Relaxed structures: P42/ncm AuBr(001) on Pnma P2O5(100)

6 cells of AuBr(001) on 3 of P2O5(100), with [100] along [011]; the film is strained by +3.2% and −4.0% in the plane and +0.7% along its normal. The learned potential PET-MAD placed the film on the substrate, for up to three pairs of terminations. DFT then relaxed up to 6 Å on each side of the interface, with the rest of the substrate held and the rest of the film rigid, and the same atoms of each slab alone.

The interface (36 Au, 36 Br, 120 O and 48 P atoms), relaxed in r2SCAN+rVV10:
240
Lattice="4.8876 7.0947 0 -9.7751 7.0947 0 0 0 51.2" pbc="T T F"
O -6.124 6.561 6.79
O -1.236 6.561 6.79
O 3.651 6.561 6.79
P -6.109 5.934 8.083
P -1.222 5.934 8.083
P 3.666 5.934 8.083
O -4.882 4.971 8.365
O -2.437 4.96 8.382
O 0.006 4.971 8.365
O 2.451 4.96 8.382
O -4.882 12.065 8.365
O -2.437 12.054 8.382
O -1.222 2.228 8.49
O -6.11 9.322 8.49
O -1.222 9.322 8.49
P -3.665 4.912 9.373
P 1.223 4.912 9.373
O -6.108 6.874 9.367
O -1.22 6.874 9.367
O 3.667 6.874 9.367
P -3.665 12.006 9.373
P -1.223 1.339 9.626
P -6.11 8.434 9.626
P -1.223 8.434 9.626
O -3.67 3.374 9.724
O 1.217 3.374 9.724
O -3.67 10.468 9.724
O -3.668 5.878 10.447
O 1.219 5.878 10.447
O -3.668 12.973 10.447
O 0.008 1.429 10.616
O -7.342 8.523 10.615
O -4.88 8.523 10.616
O -2.454 8.523 10.615
O 0.008 8.523 10.616
O 2.433 8.523 10.615
P 1.22 2.371 10.934
P -3.667 9.466 10.934
P 1.22 9.466 10.934
O -1.222 4.155 11.285
O -6.11 11.25 11.285
O -1.222 11.25 11.285
O -3.667 2.894 12.291
O 1.221 2.894 12.291
O -3.667 9.989 12.291
P -6.109 4.648 12.653
P -1.221 4.648 12.653
P -6.109 11.743 12.653
O -7.324 5.58 13.001
O -4.895 5.58 13.001
O -2.436 5.58 13.001
O -0.007 5.58 13.001
O 2.451 5.58 13.001
O -4.895 12.675 13.001
O -1.222 1.127 13.084
O -6.109 8.222 13.084
O -1.222 8.222 13.084
O -1.222 3.616 13.832
O -6.109 10.711 13.832
O -1.222 10.711 13.832
P -3.666 5.626 13.981
P 1.222 5.626 13.981
P -3.666 12.721 13.981
P -1.222 2.079 14.165
P -6.109 9.174 14.165
P -1.222 9.174 14.165
O -8.553 7.163 14.314
O -3.666 7.163 14.314
O 1.222 7.163 14.314
O -2.451 2.033 15.145
O 0.007 2.033 15.145
O -3.666 4.675 15.062
O 1.222 4.675 15.062
O -7.338 9.127 15.145
O -4.88 9.127 15.145
O -2.451 9.127 15.145
O 0.007 9.127 15.145
O -3.666 11.77 15.062
P -8.553 8.202 15.486
P -3.666 8.202 15.486
P 1.222 8.202 15.486
O -6.109 6.475 15.814
O -1.222 6.475 15.814
O 3.666 6.475 15.814
O -8.553 7.714 16.855
O -3.666 7.714 16.855
O 1.222 7.714 16.855
P -6.109 5.988 17.183
P -1.222 5.988 17.183
P 3.666 5.988 17.183
O -4.895 5.062 17.524
O -2.437 5.062 17.524
O -0.007 5.062 17.524
O 2.451 5.062 17.524
O -4.895 12.157 17.524
O -2.436 12.157 17.524
O -1.222 2.42 17.607
O -6.109 9.515 17.607
O -1.222 9.515 17.607
O -6.109 7.026 18.355
O -1.222 7.026 18.355
O 3.666 7.026 18.355
P -3.666 5.016 18.504
P 1.222 5.016 18.504
P -3.666 12.111 18.504
P -1.222 1.468 18.688
P -6.109 8.563 18.688
P -1.222 8.563 18.688
O -3.666 3.479 18.837
O 1.222 3.479 18.837
O -3.666 10.574 18.837
O -3.666 5.967 19.585
O 1.222 5.967 19.585
O -3.666 13.062 19.585
O 0.007 1.515 19.668
O -7.338 8.61 19.668
O -4.88 8.61 19.668
O -2.451 8.61 19.668
O 0.007 8.61 19.668
O 2.437 8.61 19.668
P 1.222 2.447 20.017
P -3.666 9.541 20.017
P 1.222 9.541 20.018
O -6.121 11.304 20.333
O -1.203 4.194 20.355
O -1.218 11.221 20.392
O -3.66 2.936 21.389
O 1.222 2.944 21.385
O -3.673 10.034 21.387
P -6.113 4.67 21.743
P -1.212 4.721 21.711
P -6.116 11.825 21.692
O -7.319 5.632 22.027
O -4.9 5.62 22.047
O -2.436 5.655 22.015
O -0.01 5.677 22.045
O 2.453 5.678 22.027
O -4.898 12.763 22.003
O -1.228 1.221 22.21
O -6.1 8.314 22.179
O -1.216 8.298 22.255
O -1.212 3.724 22.925
O -6.116 10.822 22.9
P -3.657 5.739 23.015
P 1.229 5.762 23.026
O -1.253 10.79 22.981
P -3.672 12.854 22.997
O -8.542 7.328 23.207
O -3.667 7.306 23.244
P -6.095 9.286 23.249
P -1.215 2.189 23.282
O 1.233 7.319 23.301
P -1.218 9.251 23.342
O -3.692 11.987 24.15
O -3.635 4.858 24.158
O 1.235 4.861 24.153
O -4.853 9.254 24.219
O -2.427 2.141 24.29
O 0.021 2.133 24.262
O -7.307 9.22 24.258
O 0.016 9.215 24.326
O -2.42 9.144 24.364
P -8.532 8.249 24.507
P -3.7 8.219 24.549
P 1.252 8.256 24.592
O -3.816 7.533 25.807
O -8.528 7.565 25.769
O 1.285 7.616 25.878
Br -3.845 3.923 27.743
Br 1.825 5.038 27.804
Br -4.673 9.882 27.849
Br -0.664 1.603 27.923
Br -1.386 7.458 27.91
Br -7.078 6.17 27.966
Au 2.041 3.608 29.814
Au -4.029 5.367 29.771
Au 1.657 6.55 29.773
Au -4.469 8.354 29.799
Au 1.211 9.552 29.753
Au -0.834 3.061 29.908
Au -1.188 5.982 29.893
Au 4.494 7.18 29.865
Au -7.315 7.732 29.868
Au -1.619 8.912 29.902
Au -4.874 11.322 29.854
Au -1.981 11.825 29.947
Br 1.448 8.063 31.73
Br -4.258 6.844 31.756
Br -7.52 9.253 31.81
Br -5.068 12.787 31.837
Br -0.999 4.526 31.892
Br -1.819 10.35 31.917
Br -0.593 1.544 34.132
Br -3.852 3.909 34.132
Br 1.851 5.092 34.132
Br -7.11 6.274 34.132
Br -1.408 7.457 34.132
Br -4.666 9.822 34.132
Au 0.829 1.843 36.142
Au -2.429 4.208 36.142
Au 0.423 4.801 36.137
Au 3.273 5.39 36.142
Au -5.688 6.573 36.142
Au -2.835 7.166 36.137
Au 0.014 7.755 36.142
Au 2.867 8.349 36.137
Au -6.094 9.531 36.137
Au -3.244 10.12 36.142
Au -0.391 10.714 36.137
Au -3.65 13.079 36.137
Br -1.001 4.504 38.145
Br -4.26 6.869 38.145
Br 1.442 8.051 38.145
Br -7.518 9.234 38.145
Br -1.816 10.416 38.145
Br -5.074 12.781 38.145
Br -0.597 1.54 40.46
Br -3.855 3.905 40.46
Br 1.847 5.088 40.46
Br -7.113 6.27 40.46
Br -1.411 7.452 40.46
Br -4.67 9.817 40.46
Au -0.801 3.022 42.437
Au 2.051 3.608 42.44
Au -4.059 5.387 42.437
Au -1.207 5.973 42.44
Au 1.643 6.569 42.437
Au 4.495 7.155 42.44
Au -7.318 7.752 42.437
Au -4.466 8.338 42.44
Au -1.615 8.934 42.437
Au 1.236 9.52 42.44
Au -4.874 11.299 42.437
Au -2.022 11.885 42.44
Br -1.003 4.499 44.428
Br -4.262 6.864 44.428
Br 1.44 8.046 44.428
Br -7.52 9.229 44.428
Br -1.818 10.411 44.428
Br -5.076 12.776 44.428

The strained slab of P42/ncm AuBr(001) alone (36 Au and 36 Br atoms), relaxed in r2SCAN+rVV10:
72
Lattice="4.8876 7.0947 0 -9.7751 7.0947 0 0 0 30.24" pbc="T T F"
Br -0.603 1.549 6.837
Br -3.859 3.913 6.837
Br 1.845 5.095 6.837
Br -7.119 6.278 6.837
Br -1.416 7.46 6.838
Br -4.679 9.827 6.836
Au -0.801 3.025 8.825
Au 2.05 3.621 8.828
Au -4.058 5.389 8.826
Au -1.207 5.986 8.828
Au 1.643 6.573 8.825
Au 4.494 7.169 8.828
Au -7.318 7.754 8.825
Au -4.466 8.352 8.828
Au -1.615 8.936 8.826
Au 1.236 9.534 8.829
Au -4.874 11.304 8.824
Au -2.022 11.898 8.827
Br -1.005 4.503 10.805
Br -4.259 6.869 10.807
Br 1.444 8.052 10.805
Br -7.519 9.235 10.805
Br -1.814 10.415 10.803
Br -5.077 12.783 10.807
Br -0.589 1.555 13.108
Br -3.848 3.92 13.108
Br 1.855 5.102 13.108
Br -7.106 6.285 13.108
Br -1.404 7.467 13.108
Br -4.662 9.832 13.108
Au 0.833 1.853 15.118
Au -2.426 4.218 15.118
Au 0.427 4.812 15.113
Au 3.277 5.401 15.118
Au -5.684 6.583 15.118
Au -2.831 7.177 15.113
Au 0.018 7.766 15.118
Au 2.871 8.359 15.113
Au -6.09 9.542 15.113
Au -3.24 10.131 15.118
Au -0.387 10.724 15.113
Au -3.646 13.089 15.113
Br -0.997 4.514 17.121
Br -4.256 6.879 17.121
Br 1.446 8.062 17.121
Br -7.514 9.244 17.121
Br -1.812 10.427 17.121
Br -5.071 12.792 17.121
Br -0.593 1.551 19.436
Br -3.851 3.915 19.436
Br 1.851 5.098 19.436
Br -7.109 6.28 19.436
Br -1.407 7.463 19.436
Br -4.666 9.828 19.436
Au -0.797 3.033 21.412
Au 2.055 3.619 21.416
Au -4.055 5.397 21.412
Au -1.203 5.983 21.416
Au 1.647 6.58 21.412
Au 4.499 7.166 21.416
Au -7.314 7.762 21.412
Au -4.462 8.348 21.416
Au -1.612 8.945 21.412
Au 1.24 9.531 21.416
Au -4.87 11.31 21.412
Au -2.018 11.896 21.416
Br -1 4.51 23.404
Br -4.258 6.874 23.404
Br 1.444 8.057 23.404
Br -7.516 9.239 23.404
Br -1.814 10.422 23.404
Br -5.072 12.787 23.404
